Relaxed structures from a DFT study of interstitial O in amorphous Ga-Zn oxide (Ga:Zn = 5:1)

They can include metastable forms and reference structures, such as a clean host or a free molecule. Learned potentials proposed many of the starting structures, and made any amorphous part.

A periodic cell (Ga60O103Zn12), relaxed in r2SCAN:
175
Lattice="12.8622 0 0 0 12.8622 0 0 0 12.8622" pbc="T T T"
Ga 4.423 1.614 0.035
O 12.277 6.56 0.087
O 9.604 8.319 0.077
O 2.709 2.292 0.187
O 10.596 1.135 0.272
O 2.139 5.737 0.379
O 6.693 8.336 0.446
O 7.82 1.17 0.549
O 8.012 5.599 0.545
Ga 2.518 9.929 0.491
O 4.968 5.982 0.642
O 1.081 8.752 0.778
Ga 8.204 7.351 0.898
O 3.85 8.729 1.016
Ga 9.856 9.977 0.973
O 5.724 11.072 1.028
O 0.434 0.484 1.35
O 10.524 4.724 1.386
O 2.796 11.531 1.367
O 0.403 3.913 1.467
Ga 3.514 5.546 1.621
Ga 12.236 5.473 1.636
Ga 11.528 0.731 1.794
O 4.594 1.03 1.826
Ga 6.657 9.683 1.781
O 8.327 10.501 1.851
Ga 7.435 1.788 2.22
Zn 4.543 11.989 2.234
Zn 12.747 8.536 2.272
O 10.96 9.351 2.31
O 10.732 12.112 2.416
O 3.306 3.877 2.483
Ga 1.596 12.435 2.513
O 6.136 3.076 2.559
O 8.426 7.811 2.648
Ga 1.524 3.254 2.74
Ga 10.279 3.53 2.778
Ga 4.454 2.478 2.946
O 8.52 3.176 2.914
O 0.562 10.931 2.853
O 12.703 6.659 2.961
Zn 4.03 8.321 2.965
O 11.335 2.05 3.08
O 3.164 6.566 3.104
O 5.894 8.829 3.218
Zn 8.948 11.845 3.163
O 1.917 1.552 3.259
O 5.92 5.89 3.317
O 7.609 0.346 3.35
Ga 7.151 4.399 3.55
Ga 11.671 10.897 3.567
Ga 9.581 8.769 3.831
Ga 6.992 7.406 3.99
O 5.238 11.745 4.085
O 3.171 9.527 4.215
O 2.448 12.091 4.184
O 1.123 4.308 4.251
O 10.799 4.473 4.274
O 12.733 9.167 4.296
O 8.15 5.731 4.403
Ga 1.473 10.183 4.403
O 9.975 10.548 4.353
Ga 2.191 5.831 4.47
O 10.594 7.474 4.724
Ga 2.747 0.908 4.82
O 4.275 1.925 4.754
Ga 6.685 12.574 4.815
Zn 11.279 1.287 4.926
Ga 12.47 7.384 4.858
O 12.161 12.37 4.878
Ga 5.145 5.565 5.007
O 8.098 8.546 5.026
O 6.094 3.991 5.104
Ga 9.793 5.861 5.064
Ga 12.379 4.25 5.206
Ga 4.348 10.56 5.176
O 1.474 7.276 5.265
O 9.644 0.645 5.671
O 3.469 5.189 5.687
O 5.688 7.144 5.673
O 7.762 11.42 5.758
Zn 9.831 11.619 6.05
O 6.552 1.008 6.147
Ga 5.557 2.58 6.081
O 12.338 2.643 6.061
O 12.339 5.827 6.061
Ga 7.321 9.689 6.192
Ga 0.501 12.36 6.246
O 1.697 0.941 6.318
O 5.498 9.639 6.324
O 1.22 10.63 6.26
O 3.759 11.524 6.688
Ga 8.344 1.285 6.773
O 8.051 3.065 6.856
O 9.922 5.606 6.904
Ga 1.489 7.63 7.104
Ga 4.803 7.942 7.105
O 12.519 8.063 7.138
O 3.054 8.631 7.054
O 10.6 10.267 7.14
Ga 0.895 2.366 7.205
O 4.783 3.325 7.58
Ga 3.424 4.915 7.564
Ga 11.41 6.615 7.627
Zn 12.443 10.071 7.62
Ga 9.079 4.212 7.721
Ga 2.553 10.325 7.695
O 2.098 3.601 7.896
O 7.847 9.082 7.867
O 12.585 12.208 7.867
O 4.701 6.186 8.148
Ga 4.987 11.702 8.097
O 2.002 6.226 8.168
Ga 9.593 9.39 8.325
O 8.818 0.471 8.377
O 4.696 0.521 8.691
O 1.157 9.552 8.744
O 6.604 11.197 8.738
O 10.12 7.658 8.762
O 0.56 1.828 8.925
O 10.184 3.249 8.869
O 5.122 8.585 8.884
O 8.164 5.256 8.987
Ga 4.91 2.28 9.105
O 12.159 5.724 9.079
O 3.619 10.867 9.193
Ga 6.712 9.437 9.43
Ga 12.828 0.022 9.549
Ga 9.788 1.563 9.466
Ga 1.831 2.932 9.73
Ga 1.03 6.019 9.707
Zn 8.059 12.061 9.687
Ga 5.37 6.843 9.821
Ga 8.78 6.848 9.751
O 9.413 10.469 9.834
O 6.585 2.518 9.857
Ga 7.081 4.269 10.072
Zn 11.121 4.531 10.052
O 3.467 2.319 10.246
O 7.238 7.732 10.161
Zn 3.591 0.099 10.263
O 11.291 0.851 10.305
O 1.679 0.021 10.417
Ga 3.981 9.466 10.444
O 12.494 11.166 10.402
O 1.421 4.487 10.633
Ga 0.727 9.509 10.552
O 5.791 5.315 10.757
O 1.116 7.491 10.828
O 8.83 1.264 11.029
O 5.628 10.097 11.044
Ga 10.859 10.588 10.959
O 4.3 7.691 11.142
O 9.893 6.179 11.189
O 11.76 8.945 11.219
O 2.403 9.801 11.47
O 8.063 3.829 11.623
O 7.663 11.948 11.618
O 10.837 3.724 11.713
O 4.778 0.119 11.827
Ga 11.467 2.019 11.782
Ga 7.298 2.107 11.759
O 0.399 2.277 11.811
O 1.675 12.381 11.81
Ga 10.981 7.491 11.992
Ga 5.963 11.553 12.136
Ga 9.077 0.028 12.49
O 5.753 2.821 12.55
Ga 9.458 4.729 12.548
Zn 1.477 3.943 12.553
Ga 1.205 7.189 12.646
O 10.194 11.282 12.552
Ga 1.387 1.061 12.736
Zn 6.237 4.763 12.725
Ga 4.997 7.715 12.848

A periodic cell (Ga60O103Zn12), relaxed in HSE06:
175
Lattice="12.8622 0 0 0 12.8622 0 0 0 12.8622" pbc="T T T"
Ga 4.421 1.61 0.038
O 12.271 6.564 0.085
O 9.611 8.323 0.084
O 2.708 2.28 0.162
O 10.611 1.112 0.273
O 2.144 5.74 0.358
O 6.698 8.334 0.442
O 8.024 5.613 0.54
Ga 2.521 9.918 0.491
O 7.838 1.186 0.562
O 4.97 5.984 0.644
O 1.092 8.739 0.777
Ga 8.211 7.357 0.898
O 3.859 8.731 1.012
Ga 9.854 9.979 0.976
O 5.741 11.075 1.019
O 0.44 0.476 1.377
O 10.529 4.71 1.383
O 2.798 11.508 1.382
O 0.415 3.935 1.479
Ga 12.228 5.474 1.628
Ga 3.506 5.551 1.607
Ga 11.53 0.725 1.801
O 4.582 1.035 1.826
Ga 6.656 9.679 1.772
O 8.327 10.485 1.859
Ga 7.449 1.788 2.235
Zn 4.554 11.99 2.225
Zn 12.742 8.545 2.264
O 10.958 9.359 2.309
O 10.738 12.105 2.421
O 3.313 3.881 2.467
Ga 1.598 12.408 2.514
O 6.144 3.058 2.588
O 8.436 7.803 2.647
Ga 1.533 3.275 2.746
Ga 10.28 3.531 2.784
Ga 4.452 2.481 2.94
O 8.522 3.182 2.918
O 12.683 6.664 2.947
O 0.563 10.913 2.868
Zn 4.029 8.326 2.966
O 11.314 2.041 3.08
O 3.159 6.568 3.088
O 5.901 8.813 3.202
Zn 8.953 11.831 3.161
O 1.924 1.578 3.253
O 5.931 5.883 3.343
O 7.617 0.339 3.355
Ga 7.157 4.391 3.57
Ga 11.672 10.897 3.572
Ga 9.583 8.765 3.832
Ga 7.003 7.4 3.98
O 5.234 11.752 4.094
O 3.171 9.54 4.216
O 2.434 12.108 4.186
O 1.133 4.324 4.254
O 10.81 4.476 4.272
O 12.736 9.152 4.296
O 8.161 5.726 4.404
Ga 1.467 10.166 4.412
O 9.983 10.538 4.356
Ga 2.218 5.831 4.468
O 4.27 1.933 4.747
O 10.592 7.47 4.721
Ga 2.734 0.929 4.803
Ga 12.468 7.365 4.824
Ga 6.688 12.571 4.815
Zn 11.281 1.282 4.934
O 12.17 12.367 4.881
Ga 5.18 5.562 5.039
O 8.093 8.547 5.014
O 6.113 3.987 5.126
Ga 9.8 5.858 5.068
Ga 12.389 4.258 5.206
Ga 4.341 10.571 5.183
O 1.468 7.258 5.258
O 9.65 0.639 5.692
O 3.49 5.197 5.684
O 5.705 7.141 5.699
O 7.755 11.406 5.747
O 6.561 1.013 6.136
Ga 5.548 2.569 6.07
O 12.35 2.654 6.058
O 12.328 5.837 6.051
Zn 9.822 11.607 6.05
Ga 7.308 9.678 6.183
Ga 0.518 12.355 6.239
O 1.696 0.947 6.305
O 5.489 9.63 6.308
O 1.225 10.625 6.257
O 3.755 11.505 6.706
Ga 8.346 1.289 6.776
O 8.074 3.064 6.855
O 9.929 5.604 6.905
Ga 1.481 7.607 7.089
Ga 4.796 7.941 7.105
O 3.042 8.613 7.057
Ga 0.896 2.357 7.203
O 12.529 8.058 7.163
O 10.6 10.282 7.171
O 4.784 3.308 7.573
Ga 3.424 4.916 7.558
Ga 11.412 6.622 7.627
Zn 12.448 10.075 7.622
Ga 9.087 4.213 7.721
Ga 2.55 10.304 7.699
O 2.104 3.601 7.873
O 7.847 9.088 7.855
O 12.615 12.221 7.864
Ga 4.968 11.692 8.119
O 1.994 6.215 8.162
O 4.69 6.18 8.154
Ga 9.585 9.389 8.329
O 8.803 0.489 8.391
O 4.702 0.51 8.71
O 6.592 11.18 8.724
O 10.109 7.658 8.756
O 1.153 9.571 8.755
O 0.586 1.83 8.926
O 10.189 3.247 8.861
O 5.117 8.575 8.879
O 8.175 5.245 8.996
Ga 4.926 2.273 9.096
O 12.155 5.732 9.08
O 3.613 10.846 9.194
Ga 6.704 9.426 9.412
Ga 12.831 0.025 9.548
Ga 9.789 1.569 9.469
Ga 1.853 2.952 9.699
Ga 1.026 6.024 9.702
Ga 8.778 6.844 9.747
Zn 8.047 12.049 9.666
Ga 5.366 6.842 9.819
O 9.402 10.459 9.84
O 6.586 2.523 9.865
Zn 11.12 4.524 10.042
Ga 7.081 4.27 10.074
O 7.236 7.727 10.139
O 3.473 2.324 10.22
Zn 3.572 0.135 10.272
O 11.303 0.873 10.293
O 1.664 0.001 10.45
O 12.472 11.166 10.39
Ga 3.983 9.469 10.454
O 1.421 4.486 10.615
Ga 0.722 9.523 10.554
O 5.793 5.318 10.749
O 1.109 7.49 10.825
O 5.633 10.104 11.034
Ga 10.848 10.585 10.961
O 8.862 1.308 11.051
O 4.314 7.701 11.143
O 9.89 6.193 11.189
O 11.759 8.953 11.229
O 2.4 9.802 11.474
O 8.045 3.847 11.636
O 7.636 12.02 11.595
O 10.816 3.726 11.706
O 4.747 0.105 11.843
Ga 11.446 2.023 11.786
Ga 7.31 2.116 11.771
O 1.6 12.394 11.816
O 0.369 2.291 11.855
Ga 10.979 7.498 11.992
Ga 5.957 11.56 12.125
Ga 9.075 0.043 12.485
Zn 1.476 3.939 12.544
Ga 9.456 4.738 12.544
O 10.159 11.278 12.544
O 5.756 2.809 12.554
Ga 1.198 7.185 12.638
Zn 6.238 4.766 12.717
Ga 1.363 1.071 12.754
Ga 5.003 7.713 12.851

A periodic cell (Ga60O103Zn12, charge -1, net moment 1 μB), relaxed in r2SCAN:
175
Lattice="12.8622 0 0 0 12.8622 0 0 0 12.8622" pbc="T T T"
Ga 4.392 1.574 0.037
O 2.65 2.168 0.129
Ga 9.329 4.304 0.137
O 12.281 6.552 0.132
O 9.602 8.224 0.1
O 10.578 0.97 0.184
O 7.588 0.882 0.398
O 6.711 8.254 0.447
O 2.121 5.732 0.459
Ga 2.554 9.879 0.501
O 7.972 5.499 0.643
O 4.936 5.926 0.604
O 1.098 8.744 0.813
Ga 8.219 7.25 0.936
O 3.851 8.643 1.026
Ga 9.876 9.879 0.957
O 5.724 11.013 0.978
O 0.446 0.332 1.089
O 2.833 11.533 1.264
O 9.054 2.822 1.398
O 0.417 3.914 1.492
O 10.55 4.883 1.626
Ga 3.523 5.503 1.638
Ga 11.574 0.696 1.7
Ga 12.282 5.491 1.726
Ga 6.683 9.645 1.742
O 4.577 1.034 1.837
O 8.355 10.458 1.818
Ga 7.595 1.79 2.048
Zn 4.587 11.985 2.196
Zn 12.783 8.489 2.332
O 10.993 9.303 2.308
O 3.345 3.796 2.436
O 10.806 12.11 2.436
Ga 1.624 12.455 2.388
O 6.307 3.092 2.453
Ga 1.54 3.202 2.726
O 8.455 7.771 2.671
Ga 10.277 3.456 2.822
O 0.593 10.982 2.845
Ga 4.63 2.513 2.921
O 11.438 2.009 3.025
O 0.061 6.63 3.04
Zn 4.083 8.298 2.979
Zn 8.995 11.824 3.094
O 7.686 0.36 3.238
O 1.759 1.461 3.215
O 6.021 5.918 3.213
O 5.933 8.835 3.208
O 3.351 6.433 3.253
O 8.57 3.153 3.562
Ga 7.163 4.435 3.644
Ga 11.71 10.879 3.576
Ga 9.61 8.743 3.83
Ga 7.015 7.407 4.037
O 5.314 11.746 4.037
O 2.549 12.065 4.076
O 3.212 9.527 4.188
O 1.136 4.239 4.256
O 10.855 4.42 4.339
O 12.76 9.221 4.299
O 9.995 10.532 4.326
Ga 1.531 10.246 4.37
Ga 2.034 5.861 4.462
O 8.131 5.771 4.553
Ga 2.74 0.886 4.724
O 4.26 1.91 4.682
Ga 4.91 5.65 4.733
O 10.641 7.432 4.702
Ga 6.749 12.636 4.72
Zn 11.355 1.278 4.864
O 5.856 4.031 4.955
Ga 12.483 7.484 5.029
O 8.13 8.574 5.039
O 12.153 12.324 4.982
Ga 9.832 5.812 5.068
Ga 4.408 10.574 5.134
Ga 12.416 4.215 5.27
O 1.495 7.356 5.299
O 5.591 7.131 5.542
O 9.688 0.701 5.61
O 3.362 5.231 5.681
O 7.805 11.492 5.708
O 6.578 1.085 6.043
Ga 5.515 2.62 6.023
Zn 9.895 11.675 5.984
O 12.388 2.595 6.112
O 12.444 5.795 6.125
Ga 7.358 9.769 6.157
O 1.268 10.634 6.241
O 1.75 0.926 6.272
O 5.544 9.62 6.26
Ga 0.535 12.36 6.311
Ga 8.372 1.351 6.686
O 3.801 11.513 6.659
O 8.064 3.129 6.793
O 9.994 5.563 6.913
Ga 4.832 7.937 7.044
O 3.093 8.639 7.029
O 12.503 8.059 7.076
O 10.674 10.337 7.099
Ga 0.974 2.329 7.223
Ga 1.518 7.667 7.167
O 4.768 3.318 7.549
Ga 3.437 4.952 7.528
Zn 12.485 10.082 7.644
Ga 9.084 4.222 7.743
Ga 11.446 6.568 7.665
Ga 2.576 10.316 7.659
O 7.88 9.194 7.842
O 2.1 3.645 7.896
O 12.835 12.146 8.013
O 4.727 6.205 8.114
Ga 4.939 11.753 8.122
O 2.007 6.258 8.223
O 8.846 0.511 8.287
Ga 9.646 9.435 8.257
O 10.118 7.687 8.645
O 4.56 0.541 8.729
O 1.182 9.427 8.722
O 6.575 11.255 8.698
O 5.12 8.61 8.835
O 0.72 1.771 8.958
O 10.14 3.292 8.966
O 8.146 5.278 8.974
Ga 4.905 2.295 9.093
O 12.135 5.707 9.164
O 3.556 10.885 9.182
Ga 9.816 1.548 9.435
Ga 6.695 9.486 9.385
Zn 8.108 12.066 9.591
Ga 0.128 0.024 9.702
Ga 1.881 3.008 9.725
Ga 1.014 6.015 9.744
Ga 8.79 6.899 9.689
O 6.588 2.527 9.819
Ga 5.404 6.864 9.788
O 9.52 10.525 9.757
Ga 7.124 4.277 10.116
O 7.241 7.778 10.085
Zn 10.905 4.667 10.233
Zn 3.442 0.153 10.314
O 11.342 0.867 10.265
O 3.495 2.382 10.264
Ga 3.97 9.473 10.424
O 12.578 11.123 10.479
Ga 0.745 9.446 10.559
O 1.481 4.519 10.683
O 5.832 5.352 10.759
O 1.624 0.045 10.914
O 1.155 7.486 10.876
O 8.802 1.176 10.958
O 5.61 10.105 10.993
Ga 10.906 10.543 10.952
O 9.893 6.238 11.053
O 4.314 7.7 11.115
O 11.76 8.882 11.206
O 2.409 9.853 11.479
O 7.69 11.774 11.497
Ga 7.236 2.021 11.702
O 8.014 3.742 11.675
O 4.755 0.087 11.815
Ga 11.386 2.023 11.774
O 0.295 2.363 11.849
O 10.736 3.722 11.883
Ga 10.965 7.416 11.982
Ga 5.981 11.552 12.096
Ga 9.023 12.773 12.417
Ga 1.344 0.992 12.458
O 5.7 2.78 12.511
O 10.19 11.183 12.538
Zn 1.424 3.911 12.59
Zn 6.227 4.69 12.748
Ga 1.192 7.172 12.694
Ga 5.011 7.658 12.826

A periodic cell (Ga60O103Zn12, charge -1, net moment 1 μB), relaxed in HSE06:
175
Lattice="12.8622 0 0 0 12.8622 0 0 0 12.8622" pbc="T T T"
Ga 4.383 1.574 0.036
O 2.645 2.164 0.112
O 12.277 6.559 0.115
O 9.613 8.234 0.096
O 10.581 0.958 0.19
Ga 9.31 4.299 0.153
O 7.585 0.885 0.402
O 2.144 5.726 0.381
O 6.721 8.266 0.433
Ga 2.556 9.879 0.492
O 7.976 5.52 0.633
O 4.955 5.948 0.628
O 1.115 8.729 0.794
Ga 8.228 7.266 0.917
O 3.876 8.681 1.011
Ga 9.868 9.888 0.956
O 5.747 11.025 0.976
O 0.453 0.326 1.1
O 2.831 11.523 1.272
O 9.011 2.846 1.439
O 0.434 3.962 1.506
O 10.549 4.861 1.612
Ga 3.507 5.518 1.61
Ga 11.578 0.683 1.698
Ga 12.258 5.508 1.71
Ga 6.68 9.64 1.736
O 4.569 1.039 1.834
O 8.351 10.447 1.827
Ga 7.581 1.77 2.051
Zn 4.591 11.984 2.188
Zn 12.777 8.515 2.295
O 10.988 9.319 2.3
O 3.35 3.812 2.424
O 10.811 12.105 2.442
Ga 1.628 12.448 2.39
O 6.309 3.068 2.515
Ga 1.549 3.231 2.727
O 8.458 7.776 2.654
Ga 10.295 3.448 2.815
Ga 4.61 2.514 2.908
O 0.596 10.98 2.856
O 11.437 1.996 3.016
O 12.826 6.667 3.019
Zn 4.065 8.298 2.972
O 3.233 6.507 3.135
Zn 9.002 11.812 3.094
O 7.689 0.35 3.245
O 1.769 1.491 3.204
O 5.931 8.801 3.185
O 5.972 5.883 3.318
O 8.598 3.132 3.577
Ga 11.714 10.877 3.578
Ga 7.177 4.407 3.66
Ga 9.614 8.739 3.824
Ga 7.031 7.402 4.007
O 5.306 11.754 4.047
O 2.542 12.09 4.075
O 3.211 9.546 4.191
O 1.173 4.27 4.261
O 10.877 4.424 4.319
O 12.775 9.203 4.285
O 10.009 10.521 4.326
Ga 1.525 10.237 4.372
Ga 2.145 5.848 4.458
O 8.163 5.767 4.489
Ga 2.727 0.913 4.712
O 4.253 1.938 4.682
O 10.633 7.439 4.711
Ga 6.757 12.619 4.723
Zn 11.354 1.271 4.866
Ga 12.496 7.434 4.935
Ga 5.088 5.598 4.95
O 8.123 8.576 5.013
O 12.168 12.322 4.981
O 5.993 3.994 5.076
Ga 9.849 5.808 5.058
Ga 4.389 10.597 5.145
Ga 12.438 4.229 5.249
O 1.5 7.303 5.279
O 9.694 0.684 5.627
O 3.442 5.231 5.688
O 5.689 7.136 5.653
O 7.805 11.462 5.691
Ga 5.508 2.564 6.046
Zn 9.891 11.654 5.981
O 6.586 1.052 6.058
O 12.403 2.612 6.089
O 12.415 5.808 6.096
Ga 7.339 9.747 6.144
O 1.269 10.634 6.236
O 1.745 0.933 6.26
O 5.526 9.629 6.251
Ga 0.545 12.357 6.31
Ga 8.383 1.331 6.7
O 3.785 11.503 6.681
O 8.099 3.098 6.826
O 9.986 5.559 6.9
O 3.072 8.622 7.035
Ga 1.504 7.633 7.126
Ga 4.823 7.96 7.069
O 12.521 8.052 7.078
O 10.67 10.346 7.126
Ga 0.965 2.325 7.216
O 4.764 3.288 7.557
Ga 3.425 4.95 7.55
Ga 11.44 6.581 7.64
Zn 12.489 10.068 7.62
Ga 9.103 4.215 7.746
Ga 2.561 10.299 7.67
O 7.872 9.197 7.83
O 2.105 3.636 7.875
O 12.845 12.157 8.008
O 4.705 6.197 8.137
Ga 4.92 11.742 8.141
O 1.99 6.239 8.2
O 8.847 0.511 8.31
Ga 9.633 9.432 8.255
O 10.101 7.684 8.617
O 4.563 0.53 8.75
O 1.17 9.461 8.733
O 6.56 11.239 8.687
O 5.111 8.606 8.842
O 0.714 1.782 8.949
O 10.153 3.292 8.97
O 8.155 5.261 8.978
Ga 4.906 2.283 9.104
O 12.12 5.717 9.143
O 3.553 10.865 9.186
Ga 9.812 1.558 9.446
Ga 6.687 9.476 9.373
Zn 8.1 12.046 9.57
Ga 0.113 0.031 9.697
Ga 1.881 3.013 9.701
Ga 0.993 6.018 9.724
Ga 8.786 6.895 9.668
O 6.576 2.528 9.844
Ga 5.399 6.86 9.795
O 9.507 10.502 9.764
Ga 7.125 4.273 10.116
O 7.234 7.768 10.059
Zn 10.898 4.676 10.234
Zn 3.427 0.167 10.329
O 11.343 0.887 10.266
O 3.485 2.387 10.252
Ga 3.972 9.476 10.435
O 12.56 11.139 10.488
O 1.449 4.511 10.65
Ga 0.737 9.465 10.555
O 5.833 5.347 10.751
O 1.603 0.069 10.913
O 1.141 7.487 10.853
O 8.821 1.224 10.985
O 9.897 6.265 11.031
O 5.615 10.11 10.989
Ga 10.896 10.548 10.952
O 4.327 7.707 11.121
O 11.761 8.897 11.205
O 2.404 9.852 11.475
O 7.674 11.829 11.475
Ga 7.234 2.032 11.718
O 7.988 3.757 11.692
O 4.741 0.083 11.825
Ga 11.359 2.029 11.783
O 0.262 2.371 11.896
O 10.7 3.722 11.881
Ga 10.966 7.43 11.967
Ga 5.981 11.558 12.09
Ga 9.021 12.792 12.408
Ga 1.324 1.002 12.462
O 5.697 2.778 12.536
O 10.159 11.184 12.529
Zn 1.417 3.915 12.574
Zn 6.218 4.705 12.729
Ga 1.19 7.164 12.666
Ga 5.018 7.67 12.831

A periodic cell (Ga60O103Zn12, charge -2), relaxed in r2SCAN:
175
Lattice="12.8622 0 0 0 12.8622 0 0 0 12.8622" pbc="T T T"
O 10.678 0.867 0.113
Ga 4.392 1.581 0.052
O 2.648 2.182 0.12
Ga 9.35 4.27 0.126
O 12.289 6.549 0.137
O 9.606 8.2 0.102
O 2.144 5.731 0.441
O 6.721 8.243 0.448
O 7.606 0.891 0.453
Ga 2.562 9.876 0.505
O 7.977 5.49 0.604
O 4.949 5.923 0.613
O 1.105 8.739 0.81
Ga 8.226 7.224 0.942
O 3.86 8.641 1.029
Ga 9.865 9.856 0.953
O 5.728 11.003 0.979
O 0.464 0.354 1.102
O 9.173 2.803 1.261
O 2.84 11.523 1.275
O 0.422 3.932 1.487
O 10.51 4.938 1.638
Ga 3.534 5.491 1.637
Ga 11.574 0.727 1.699
Ga 12.242 5.482 1.744
Ga 6.68 9.631 1.743
O 8.356 10.426 1.838
O 4.513 1.032 1.85
Ga 7.758 1.913 2.13
Zn 4.606 11.992 2.196
Zn 12.779 8.495 2.315
O 10.995 9.307 2.304
O 6.312 3.112 2.433
O 3.353 3.789 2.439
O 10.813 12.126 2.434
Ga 1.637 12.467 2.39
Ga 1.546 3.202 2.713
O 8.47 7.745 2.676
Ga 10.136 3.447 2.802
O 0.597 10.997 2.849
Ga 4.664 2.512 2.922
O 11.407 2.034 3.015
O 0.036 6.642 3.04
Zn 4.086 8.288 2.987
Zn 9 11.83 3.07
O 7.697 0.352 3.223
O 1.744 1.468 3.229
O 6.045 5.883 3.24
O 3.35 6.431 3.242
O 5.937 8.81 3.204
Ga 11.711 10.893 3.57
O 8.528 3.059 3.681
Ga 7.212 4.371 3.713
Ga 9.608 8.747 3.829
Ga 7.03 7.379 4.034
O 5.328 11.74 4.037
O 2.561 12.073 4.081
O 1.144 4.24 4.246
O 3.215 9.531 4.187
O 10.856 4.439 4.285
O 12.77 9.216 4.286
O 10 10.537 4.321
Ga 1.532 10.248 4.366
Ga 2.064 5.842 4.469
O 8.13 5.774 4.595
Ga 2.747 0.9 4.723
O 4.271 1.913 4.688
O 10.637 7.445 4.717
Ga 6.773 12.639 4.704
Zn 11.323 1.291 4.832
Ga 4.943 5.634 4.751
O 5.865 4.019 4.996
Ga 12.493 7.459 4.976
O 8.123 8.582 5.027
O 12.145 12.334 4.98
Ga 9.845 5.806 5.053
Ga 4.402 10.589 5.135
Ga 12.4 4.21 5.227
O 1.506 7.343 5.282
O 5.59 7.134 5.554
O 9.698 0.707 5.655
O 3.38 5.222 5.685
O 7.809 11.488 5.713
Zn 9.89 11.676 5.981
O 6.569 1.056 6.055
Ga 5.534 2.607 6.053
O 12.383 2.603 6.094
O 12.439 5.792 6.092
Ga 7.348 9.769 6.149
O 1.264 10.638 6.234
O 1.747 0.932 6.267
O 5.534 9.627 6.261
Ga 0.529 12.368 6.304
Ga 8.357 1.353 6.696
O 3.792 11.516 6.665
O 7.969 3.108 6.892
O 10.001 5.534 6.901
Ga 4.826 7.94 7.047
O 3.084 8.641 7.031
Ga 1.517 7.653 7.143
O 12.515 8.053 7.068
O 10.672 10.338 7.099
Ga 0.965 2.341 7.209
Ga 3.445 4.939 7.533
O 4.751 3.306 7.565
Ga 11.446 6.564 7.636
Zn 12.484 10.072 7.633
Ga 9.052 4.227 7.738
Ga 2.563 10.318 7.663
O 7.871 9.19 7.833
O 2.088 3.653 7.894
O 12.842 12.138 8.009
O 4.724 6.204 8.118
Ga 4.934 11.751 8.127
O 2.014 6.26 8.214
Ga 9.638 9.432 8.248
O 8.828 0.508 8.303
O 10.11 7.68 8.612
O 4.554 0.536 8.741
O 1.173 9.444 8.731
O 6.571 11.254 8.698
O 5.119 8.609 8.838
O 0.721 1.767 8.94
O 10.128 3.299 8.945
O 8.123 5.288 8.968
Ga 4.904 2.29 9.114
O 12.144 5.71 9.136
O 3.554 10.877 9.183
Ga 9.799 1.561 9.434
Ga 6.696 9.487 9.382
Zn 8.1 12.074 9.603
Ga 0.117 0.027 9.695
Ga 1.864 3.006 9.725
Ga 1.014 6.024 9.731
Ga 8.79 6.899 9.678
O 6.58 2.514 9.835
Ga 5.407 6.861 9.791
O 9.504 10.508 9.757
Ga 7.111 4.265 10.111
O 7.244 7.784 10.084
O 11.345 0.89 10.226
Zn 10.912 4.669 10.201
Zn 3.433 0.16 10.325
O 3.477 2.377 10.264
Ga 3.972 9.475 10.43
O 12.559 11.128 10.485
Ga 0.737 9.454 10.564
O 1.48 4.53 10.672
O 5.823 5.349 10.757
O 1.612 0.042 10.914
O 1.153 7.489 10.874
O 8.821 1.196 10.979
O 9.911 6.246 11.021
O 5.612 10.113 10.996
Ga 10.89 10.537 10.957
O 4.32 7.703 11.12
O 11.758 8.88 11.208
O 2.408 9.855 11.482
O 7.684 11.806 11.502
O 8.024 3.748 11.647
O 4.733 0.081 11.835
Ga 7.267 2.029 11.766
Ga 11.387 2.029 11.755
O 0.306 2.37 11.82
O 10.774 3.74 11.85
Ga 10.971 7.403 11.982
Ga 5.981 11.564 12.102
Ga 9.027 12.797 12.446
Ga 1.341 1.001 12.456
O 5.695 2.784 12.507
O 10.151 11.151 12.536
Zn 1.417 3.92 12.582
Ga 1.195 7.162 12.694
Zn 6.247 4.681 12.769
Ga 5.019 7.651 12.831
